Relaxed structures: P21/c La2Si2O7(001) on P-4m2 AlInP2(001) [zincblende (100)]

2 cells of La2Si2O7(001) on 6 of AlInP2(001), with [100] along [110]; the film is strained by +4.3% and −3.0% in the plane and +0.0% along its normal. The learned potential PET-MAD placed the film on the substrate, for up to three pairs of terminations. DFT then relaxed up to 6 Å on each side of the interface, with the rest of the substrate held and the rest of the film rigid, and the same atoms of each slab alone.

The interface (24 Al, 24 In, 24 La, 84 O, 48 P and 24 Si atoms), relaxed in r2SCAN+rVV10:
228
Lattice="3.9996 3.9996 0 -11.9988 11.9988 0 0 0 56" pbc="T T F"
In -0.004 0.007 6.632
In -4.003 4.006 6.632
In -8.003 8.006 6.632
P -0.002 2.36 6.934
P -0.002 5.654 6.934
P -4.002 6.36 6.934
P -4.001 9.653 6.934
P -8.001 10.359 6.934
P -8.001 13.653 6.934
Al 1.999 2.001 8.294
Al -2.001 6 8.294
Al 1.997 5.999 8.292
Al -6.001 10 8.294
Al -2.003 9.999 8.292
Al -6.002 13.998 8.292
P -2.015 4.001 9.612
P 2.019 3.999 9.614
P -6.015 8 9.612
P -1.981 7.998 9.614
P -10.015 12 9.612
P -5.98 11.998 9.614
In 0 0 11.157
In -4 4 11.157
In 0 4 11.157
In -7.999 7.999 11.157
In -4 7.999 11.157
In -7.999 11.999 11.157
P 0 2 12.707
P -4 5.999 12.707
P 0 5.999 12.707
P -7.999 9.999 12.707
P -4 9.999 12.707
P -7.999 13.999 12.707
Al -2 2 14.001
Al 2 2 14.001
Al -5.999 5.999 14.001
Al -2 5.999 14.001
Al -9.999 9.999 14.001
Al -5.999 9.999 14.001
P -2 4 15.296
P 2 4 15.296
P -5.999 7.999 15.296
P -2 7.999 15.296
P -9.999 11.999 15.296
P -5.999 11.999 15.296
In 0 0 16.845
In -4 4 16.845
In 0 4 16.845
In -7.999 7.999 16.845
In -4 7.999 16.845
In -7.999 11.999 16.845
P 0 2 18.395
P -4 5.999 18.395
P 0 5.999 18.395
P -7.999 9.999 18.395
P -4 9.999 18.395
P -7.999 13.999 18.395
Al -2 2 19.689
Al 2 2 19.689
Al -5.999 5.999 19.689
Al -2 5.999 19.689
Al -9.999 9.999 19.689
Al -5.999 9.999 19.689
P -2 4 20.984
P 2 4 20.984
P -5.999 7.999 20.984
P -2 7.999 20.984
P -9.999 11.999 20.984
P -5.999 11.999 20.984
In -0.003 0.04 22.549
In 0.001 4.029 22.543
In -7.994 7.999 22.518
In -3.99 7.964 22.533
In -8.006 12.012 22.482
In -0.005 7.975 22.567
P -8.007 10.042 24.024
P -3.981 9.992 24.026
P -8.004 13.976 24.047
P -0.047 2.045 24.113
P -3.95 5.983 24.106
P 0.005 5.979 24.16
Al 1.991 2.051 25.331
Al -5.984 6.067 25.339
Al -5.985 9.992 25.295
Al -5.992 13.926 25.321
Al -1.99 5.928 25.492
Al 1.978 6.007 25.512
P -1.847 8.019 26.646
P -6.4 8.076 26.593
P -10.306 11.955 26.615
P 2.36 3.96 26.726
P -5.597 11.988 26.75
P -2.227 3.99 26.994
In -7.954 11.939 27
In -4.162 8.362 27.477
In 0.123 3.638 27.675
O 0.596 2.2 29.218
O -3.538 9.477 29.31
O -4.741 7.235 29.391
La -1.184 9.06 29.368
La -11.557 11.841 29.419
O 2.349 4.076 30.008
O -8.945 13.525 30.047
Si 1.818 2.59 30.254
Si -3.982 8.299 30.357
O -2.546 7.641 30.771
O -10.431 11.082 31.398
O -4.145 4.945 31.488
O -4.854 8.73 31.624
La -7.923 11.948 31.672
O 1.236 2.401 31.767
La -1.738 5.696 31.826
O -7.461 9.611 31.809
O -1.337 3.345 31.88
O -5.59 11.26 32.207
O 0.522 4.988 32.359
Si -5.928 9.684 32.394
Si 0.177 3.405 32.509
Si -10.668 10.886 32.999
Si -4.549 4.775 33.059
O -7.071 13.351 33.389
O -0.962 7.25 33.46
O -5.67 5.806 33.599
O -11.793 11.881 33.593
O -9.186 11.194 33.669
O -3.086 5.079 33.775
La -8.498 8.61 33.824
La -2.464 2.51 33.882
O -6.05 9.216 33.939
O 0.008 2.969 34.046
O -3.688 10.797 35.005
Si 3.725 4.084 35.144
O 2.279 4.787 35.142
Si -2.257 10.069 35.113
La -2.394 6.307 35.782
La -8.393 12.306 35.782
O -2.637 8.696 35.927
O -8.637 14.695 35.927
O 0.855 0.908 35.992
O -5.145 6.907 35.992
O -1.738 3.623 36.114
O 0.061 6.124 36.073
O -7.737 9.622 36.114
O -5.939 12.124 36.073
La 0.666 3.354 36.272
La -5.334 9.353 36.272
Si -3.095 3.234 36.929
Si -9.095 9.233 36.929
O -3.81 4.668 37.024
O -9.809 10.667 37.024
O -2.44 7.091 38.067
O -8.439 13.09 38.067
La -1.57 9.491 38.184
La -7.57 15.491 38.184
O 1.948 4.122 38.285
O -4.052 10.121 38.285
O 1.176 6.696 38.439
O -4.823 12.696 38.439
O -0.247 2.04 38.578
O -6.247 8.04 38.578
Si 2.234 5.6 38.982
Si -3.766 11.6 38.982
Si -2.616 6.794 39.641
Si -8.616 12.794 39.641
O -4.134 6.352 40.047
O -10.134 12.352 40.047
O -1.555 5.699 40.179
O -7.554 11.698 40.179
O -2.331 8.271 40.342
O -8.33 14.27 40.342
La 1.184 2.903 40.44
La -4.815 8.903 40.44
O 2.059 5.308 40.557
O -3.941 11.308 40.557
O -0.566 3.732 41.607
O -6.565 9.731 41.607
Si -1.284 5.165 41.691
Si -7.283 11.165 41.691
La -1.049 9.04 42.35
La -7.048 15.039 42.35
O -2.643 4.777 42.505
O -0.445 6.279 42.548
O -8.642 10.777 42.505
O -6.444 12.279 42.548
O 0.768 1.491 42.631
O -5.231 7.491 42.631
O 2.265 3.701 42.695
O -3.734 9.7 42.695
La -1.987 2.089 42.839
La -7.986 8.089 42.839
Si 1.879 2.332 43.493
Si -4.121 8.332 43.493
O -2.713 7.575 43.562
O -8.712 13.574 43.562
O -4.415 5.261 44.682
O -10.414 11.26 44.682
La -1.938 5.85 44.801
La -7.938 11.849 44.801
O -1.233 3.293 44.855
O -7.233 9.292 44.855
O 1.346 2.566 45.015
O -4.653 8.565 45.015
O 0.664 5.117 45.102
O -5.336 11.116 45.102
Si 0.237 3.609 45.534
Si -5.763 9.609 45.534
Si -4.539 4.826 46.244
Si -10.539 10.825 46.244
O -0.855 7.233 46.4
O -6.855 13.233 46.4
La -2.532 2.567 46.819
O -2.985 4.894 46.803
La -8.532 8.566 46.819
O -8.985 10.893 46.803
O -5.603 5.773 47.03
O -11.602 11.772 47.03
O -0.051 3.468 47.125
O -6.05 9.468 47.125
O 2.37 5.012 48.3
O -3.629 11.011 48.3
Si 3.744 4.082 48.498
Si -2.255 10.081 48.498
La 0.993 3.064 49.167
O -2.866 8.763 49.189
La -5.006 9.063 49.167
O -8.866 14.762 49.189
O 0.768 0.931 49.391
O -5.231 6.931 49.391

The strained slab of P21/c La2Si2O7(001) alone (24 La, 84 O and 24 Si atoms), relaxed in r2SCAN+rVV10:
132
Lattice="3.9996 3.9996 0 -11.9988 11.9988 0 0 0 33.6" pbc="T T F"
O 0.782 1.555 6.663
O -5.216 7.554 6.664
O 2.402 3.696 6.963
La -1.454 9.419 6.964
O -3.597 9.695 6.962
La -7.454 15.419 6.964
Si 1.821 2.336 7.605
Si -4.178 8.335 7.605
O -2.816 7.381 7.762
O -8.816 13.38 7.761
O -4.378 4.927 8.975
O -10.377 10.926 8.975
O 1.188 2.59 9.09
O -4.812 8.59 9.09
O -1.407 3.492 9.326
La -1.859 5.825 9.278
O -7.407 9.492 9.326
La -7.859 11.825 9.278
O 0.462 5.139 9.747
O -5.538 11.139 9.747
Si 0.141 3.547 9.893
Si -5.859 9.547 9.893
Si -4.647 4.792 10.573
Si -10.647 10.791 10.573
O -1.069 7.274 10.992
O -7.069 13.273 10.992
O -5.753 5.841 11.097
O -11.753 11.841 11.097
O -3.166 5.102 11.231
O -9.165 11.102 11.231
La -2.463 2.552 11.337
La -8.463 8.551 11.337
O 0.017 3.088 11.443
O -5.983 9.088 11.443
Si 3.729 4.082 12.634
O 2.296 4.806 12.587
Si -2.27 10.082 12.634
O -3.704 10.805 12.586
La -2.389 6.306 13.274
La -8.389 12.306 13.274
O -2.633 8.695 13.419
O -8.632 14.695 13.419
O 0.859 0.907 13.484
O -5.14 6.907 13.484
O -1.733 3.622 13.606
O 0.065 6.124 13.565
O -7.733 9.622 13.606
O -5.934 12.123 13.565
La 0.67 3.353 13.764
La -5.329 9.353 13.764
Si -3.091 3.233 14.421
Si -9.09 9.233 14.421
O -3.805 4.668 14.516
O -9.805 10.667 14.516
O -2.435 7.091 15.559
O -8.435 13.09 15.559
La -1.566 9.491 15.676
La -7.565 15.49 15.676
O 1.952 4.121 15.777
O -4.047 10.121 15.777
O 1.181 6.696 15.931
O -4.819 12.695 15.931
O -0.243 2.04 16.069
O -6.242 8.039 16.069
Si 2.238 5.6 16.474
Si -3.761 11.6 16.474
Si -2.612 6.794 17.133
Si -8.611 12.793 17.133
O -4.13 6.352 17.538
O -10.129 12.351 17.538
O -1.55 5.698 17.671
O -7.55 11.698 17.671
O -2.326 8.271 17.834
O -8.326 14.27 17.834
La 1.189 2.903 17.932
La -4.811 8.902 17.932
O 2.063 5.308 18.049
O -3.936 11.307 18.049
O -0.561 3.731 19.099
O -6.56 9.731 19.099
Si -1.279 5.165 19.183
Si -7.279 11.164 19.183
La -1.044 9.04 19.842
La -7.044 15.039 19.842
O -2.638 4.777 19.997
O -0.44 6.279 20.04
O -8.637 10.776 19.997
O -6.44 12.278 20.04
O 0.773 1.491 20.123
O -5.226 7.49 20.123
O 2.27 3.701 20.187
O -3.73 9.7 20.187
La -1.982 2.089 20.331
La -7.982 8.088 20.331
Si 1.884 2.332 20.985
Si -4.116 8.331 20.985
O -2.708 7.574 21.053
O -8.708 13.574 21.053
O -4.41 5.26 22.174
O -10.409 11.26 22.174
O -1.229 3.293 22.347
La -1.934 5.85 22.293
O -7.228 9.292 22.347
La -7.933 11.849 22.293
O 1.351 2.565 22.507
O -4.649 8.565 22.507
O 0.668 5.116 22.594
O -5.331 11.116 22.594
Si 0.242 3.609 23.026
Si -5.758 9.608 23.026
Si -4.535 4.825 23.736
Si -10.534 10.825 23.736
O -0.851 7.233 23.892
O -6.85 13.232 23.892
La -2.528 2.567 24.311
O -2.981 4.893 24.294
La -8.527 8.566 24.311
O -8.98 10.893 24.294
O -5.598 5.772 24.522
O -11.598 11.772 24.522
O -0.046 3.468 24.617
O -6.046 9.467 24.617
O 2.375 5.011 25.792
O -3.625 11.011 25.792
Si 3.749 4.081 25.989
Si -2.251 10.081 25.989
La 0.998 3.063 26.659
O -2.861 8.763 26.681
La -5.002 9.063 26.659
O -8.861 14.762 26.681
O 0.773 0.931 26.883
O -5.227 6.93 26.883

The interface (24 Al, 24 In, 24 La, 84 O, 48 P and 24 Si atoms), relaxed in r2SCAN+rVV10:
228
Lattice="3.9996 3.9996 0 -11.9988 11.9988 0 0 0 56" pbc="T T F"
In -0.004 0.007 7.003
In -4.003 4.006 7.003
In -8.003 8.006 7.003
P -0.002 2.36 7.305
P -0.002 5.654 7.305
P -4.002 6.36 7.305
P -4.001 9.653 7.305
P -8.001 10.359 7.305
P -8.001 13.653 7.305
Al 1.999 2.001 8.666
Al -2.001 6 8.666
Al 1.997 5.999 8.664
Al -6.001 10 8.666
Al -2.003 9.999 8.664
Al -6.002 13.998 8.664
P -2.015 4.001 9.983
P 2.019 3.999 9.985
P -6.015 8 9.983
P -1.981 7.998 9.985
P -10.015 12 9.983
P -5.98 11.998 9.985
In 0 0 11.528
In -4 4 11.528
In 0 4 11.528
In -7.999 7.999 11.528
In -4 7.999 11.528
In -7.999 11.999 11.528
P 0 2 13.078
P -4 5.999 13.078
P 0 5.999 13.078
P -7.999 9.999 13.078
P -4 9.999 13.078
P -7.999 13.999 13.078
Al -2 2 14.372
Al 2 2 14.372
Al -5.999 5.999 14.372
Al -2 5.999 14.372
Al -9.999 9.999 14.372
Al -5.999 9.999 14.372
P -2 4 15.667
P 2 4 15.667
P -5.999 7.999 15.667
P -2 7.999 15.667
P -9.999 11.999 15.667
P -5.999 11.999 15.667
In 0 0 17.216
In -4 4 17.216
In 0 4 17.216
In -7.999 7.999 17.216
In -4 7.999 17.216
In -7.999 11.999 17.216
P 0 2 18.766
P -4 5.999 18.766
P 0 5.999 18.766
P -7.999 9.999 18.766
P -4 9.999 18.766
P -7.999 13.999 18.766
Al -2 2 20.06
Al 2 2 20.06
Al -5.999 5.999 20.06
Al -2 5.999 20.06
Al -9.999 9.999 20.06
Al -5.999 9.999 20.06
P -2 4 21.355
P 2 4 21.355
P -5.999 7.999 21.355
P -2 7.999 21.355
P -9.999 11.999 21.355
P -5.999 11.999 21.355
In -0.005 3.985 22.922
In 3.994 4.003 22.922
In -7.994 8.007 22.904
In -4.002 7.961 22.876
In 0.003 7.974 22.93
In -7.995 12.05 22.864
P -3.922 9.958 24.39
P -7.99 10.068 24.387
P 0.03 1.989 24.488
P -4.002 6.002 24.463
P -0.052 5.972 24.494
P -8.024 13.986 24.468
Al -5.936 9.967 25.602
Al 1.997 5.923 25.74
Al -9.996 10.017 25.694
Al -5.971 6.02 25.783
Al -2.062 6.028 25.828
Al -9.988 13.982 25.856
P -6.402 8.045 26.948
P -5.517 12.033 26.906
P -2.329 3.954 27.026
P 2.345 3.973 27.124
P -1.82 8.035 27.299
P -10.202 11.884 27.286
In -7.798 11.649 27.488
In 0.006 4.074 27.691
In -4.201 8.342 27.862
O -7.29 10.345 29.271
O -0.181 5.21 29.565
La 0.321 7.464 29.844
La -9.504 9.617 29.808
O -4.905 8.971 29.879
Si -5.896 10.247 30.148
O -5.006 11.574 30.064
O -1.579 3.077 30.237
O 1.094 3.111 30.571
Si -0.27 3.93 30.62
O 0.137 0.309 31.472
O -6.058 6.56 31.454
O -3.159 5.261 31.608
La -3.995 7.701 31.64
O -9.012 11.063 31.633
La -9.802 13.557 31.606
O -6.451 10.154 31.713
O -1.344 7.131 31.794
O -7.098 12.828 31.816
O -0.497 4.604 32.097
Si -7.495 11.297 32.275
Si -1.721 5.63 32.351
Si -0.372 0.394 32.985
Si -6.514 6.523 32.985
O -3.005 9.02 33.438
O -1.437 1.52 33.488
O -7.598 7.623 33.487
O -8.87 14.9 33.472
La -4.381 4.397 33.803
O -5.071 6.844 33.757
La -10.283 10.319 33.769
O -10.93 12.751 33.76
O -2.066 5.638 33.921
O -7.771 11.145 33.853
O 0.581 6.622 34.847
Si 1.986 5.84 34.987
Si -4.055 11.873 35.037
O -5.47 12.638 35.019
La 1.817 2.108 35.679
La -4.183 8.108 35.679
O 1.573 4.497 35.824
O -4.426 10.497 35.824
O -0.934 2.709 35.889
O -6.933 8.708 35.889
O -3.526 5.423 36.011
O -1.728 7.925 35.97
O -9.526 11.423 36.011
O -7.727 13.925 35.97
La -1.123 5.155 36.169
La -7.122 11.154 36.169
Si -4.884 5.035 36.826
Si -10.883 11.034 36.826
O 0.401 0.469 36.921
O -5.599 6.469 36.921
O 1.771 2.892 37.964
O -4.228 8.892 37.964
La 2.641 5.292 38.081
La -3.359 11.292 38.081
O 0.159 5.922 38.182
O -5.84 11.922 38.182
O -0.612 8.497 38.336
O -6.612 14.496 38.336
O -2.036 3.841 38.474
O -8.035 9.841 38.474
Si 0.445 7.401 38.879
Si -5.554 13.401 38.879
Si 1.595 2.596 39.538
Si -4.405 8.595 39.538
O 0.077 2.154 39.944
O -5.923 8.153 39.944
O -3.343 7.499 40.076
O -9.343 13.499 40.076
O 1.88 4.072 40.239
O -4.12 10.072 40.239
La -0.604 4.704 40.337
La -6.604 10.704 40.337
O 0.27 7.109 40.454
O -5.729 13.109 40.454
O -2.354 5.532 41.504
O -8.354 11.532 41.504
Si -3.072 6.966 41.588
Si -9.072 12.966 41.588
La -0.838 0.842 42.247
La -6.837 6.841 42.247
O -4.431 6.578 42.402
O -2.233 8.08 42.445
O -10.431 12.578 42.402
O -8.233 14.079 42.445
O -1.02 3.292 42.528
O -7.019 9.291 42.528
O 0.477 5.502 42.592
O -5.523 11.501 42.592
La -3.775 3.89 42.736
La -9.775 9.89 42.736
Si 0.09 4.133 43.39
Si -5.909 10.133 43.39
O 1.498 3.376 43.459
O -4.501 9.376 43.459
O -0.069 0.701 44.557
O -2.949 5.196 44.633
O -6.068 6.7 44.557
La -3.652 7.628 44.633
O -8.948 11.196 44.633
La -9.651 13.627 44.633
O -0.429 4.428 44.91
O -1.018 7.04 44.911
O -6.429 10.427 44.91
O -7.017 13.04 44.911
Si -1.504 5.55 45.393
Si -7.504 11.549 45.393
Si -0.357 0.555 46.139
Si -6.356 6.554 46.139
O -1.479 1.609 46.638
O -7.478 7.609 46.638
O -2.775 9.015 46.561
O -8.775 15.014 46.561
La -4.005 4.311 46.786
O -4.864 6.801 46.825
La -10.005 10.311 46.786
O -10.864 12.801 46.825
O -1.956 5.585 46.923
O -7.956 11.584 46.923
Si -1.756 2.03 48.241
O 0.951 6.979 48.224
Si -7.755 8.03 48.241
O -5.049 12.979 48.224
La 1.709 2.555 48.509
La -4.29 8.554 48.509
O -0.391 2.75 48.73
O -6.39 8.749 48.73
O 2.079 4.614 49.015
O -3.921 10.613 49.015

The strained slab of P21/c La2Si2O7(001) alone (24 La, 84 O and 24 Si atoms), relaxed in r2SCAN+rVV10:
132
Lattice="3.9996 3.9996 0 -11.9988 11.9988 0 0 0 33.6" pbc="T T F"
O -0.113 5.321 6.948
O -6.111 11.321 6.948
O -1.518 3.122 7.256
O -7.517 9.123 7.254
La 0.385 7.346 7.538
La -5.614 13.347 7.537
O 1.156 3.023 7.74
Si -0.188 3.906 7.743
O -4.843 9.023 7.74
Si -6.187 9.906 7.743
O 0.015 0.453 9.064
O -5.984 6.452 9.064
O -3.065 5.162 9.171
La -3.934 7.671 9.194
O -9.064 11.162 9.171
La -9.933 13.671 9.195
O -0.46 4.332 9.347
O -6.46 10.331 9.347
O -1.143 6.929 9.484
O -7.142 12.929 9.484
Si -1.576 5.386 9.876
Si -7.575 11.386 9.876
Si -0.445 0.454 10.595
Si -6.444 6.454 10.595
O -1.526 1.57 11.081
O -7.526 7.57 11.081
O -2.937 8.956 11.056
O -8.936 14.956 11.056
La -4.298 4.37 11.389
O -5.004 6.795 11.365
La -10.297 10.369 11.389
O -11.003 12.795 11.365
O -1.881 5.21 11.451
O -7.88 11.209 11.451
O 0.544 6.609 12.541
O -5.455 12.608 12.541
Si 1.965 5.851 12.613
Si -4.035 11.85 12.613
La 1.826 2.096 13.274
La -4.173 8.095 13.274
O 1.583 4.485 13.419
O -4.417 10.484 13.419
O -0.925 2.696 13.484
O -6.924 8.696 13.484
O -3.517 5.411 13.606
O -1.719 7.913 13.565
O -9.517 11.411 13.606
O -7.718 13.912 13.565
La -1.114 5.142 13.764
La -7.113 11.142 13.764
Si -4.875 5.022 14.421
Si -10.874 11.022 14.421
O 0.41 0.457 14.516
O -5.59 6.457 14.516
O 1.78 2.88 15.559
O -4.219 8.88 15.559
La 2.65 5.28 15.676
La -3.35 11.28 15.676
O 0.168 5.91 15.777
O -5.831 11.91 15.777
O -0.603 8.485 15.931
O -6.603 14.484 15.931
O -2.027 3.829 16.069
O -8.026 9.828 16.069
Si 0.454 7.389 16.474
Si -5.545 13.389 16.474
Si 1.604 2.583 17.133
Si -4.396 8.583 17.133
O 0.086 2.141 17.538
O -5.914 8.141 17.538
O -3.334 7.487 17.671
O -9.334 13.487 17.671
O 1.889 4.06 17.834
O -4.111 10.059 17.834
La -0.595 4.692 17.932
La -6.595 10.691 17.932
O 0.279 7.097 18.048
O -5.72 13.097 18.048
O -2.345 5.52 19.099
O -8.345 11.52 19.099
Si -3.063 6.954 19.183
Si -9.063 12.953 19.183
La -0.829 0.83 19.842
La -6.828 6.829 19.842
O -4.422 6.566 19.997
O -2.224 8.068 20.04
O -10.422 12.565 19.997
O -8.224 14.067 20.04
O -1.011 3.28 20.123
O -7.011 9.279 20.123
O 0.486 5.49 20.187
O -5.514 11.489 20.187
La -3.766 3.878 20.331
La -9.766 9.877 20.331
Si 0.099 4.121 20.985
Si -5.9 10.12 20.985
O 1.507 3.364 21.053
O -4.492 9.364 21.053
O -0.06 0.689 22.152
O -2.939 5.184 22.228
O -6.059 6.688 22.152
La -3.643 7.616 22.228
O -8.939 11.183 22.228
La -9.642 13.615 22.228
O -0.42 4.416 22.505
O -1.009 7.028 22.506
O -6.42 10.415 22.505
O -7.008 13.027 22.506
Si -1.495 5.538 22.988
Si -7.495 11.537 22.988
Si -0.348 0.542 23.734
Si -6.347 6.542 23.734
O -1.47 1.597 24.232
O -7.469 7.596 24.232
O -2.766 9.003 24.156
O -8.766 15.002 24.156
La -3.997 4.299 24.381
O -4.855 6.789 24.42
La -9.996 10.298 24.381
O -10.855 12.789 24.42
O -1.948 5.573 24.518
O -7.947 11.572 24.518
Si -1.747 2.018 25.835
O 0.96 6.967 25.818
Si -7.746 8.018 25.835
O -5.04 12.967 25.818
La 1.718 2.543 26.104
La -4.281 8.542 26.104
O -0.382 2.738 26.325
O -6.381 8.737 26.325
O 2.088 4.602 26.61
O -3.912 10.601 26.61
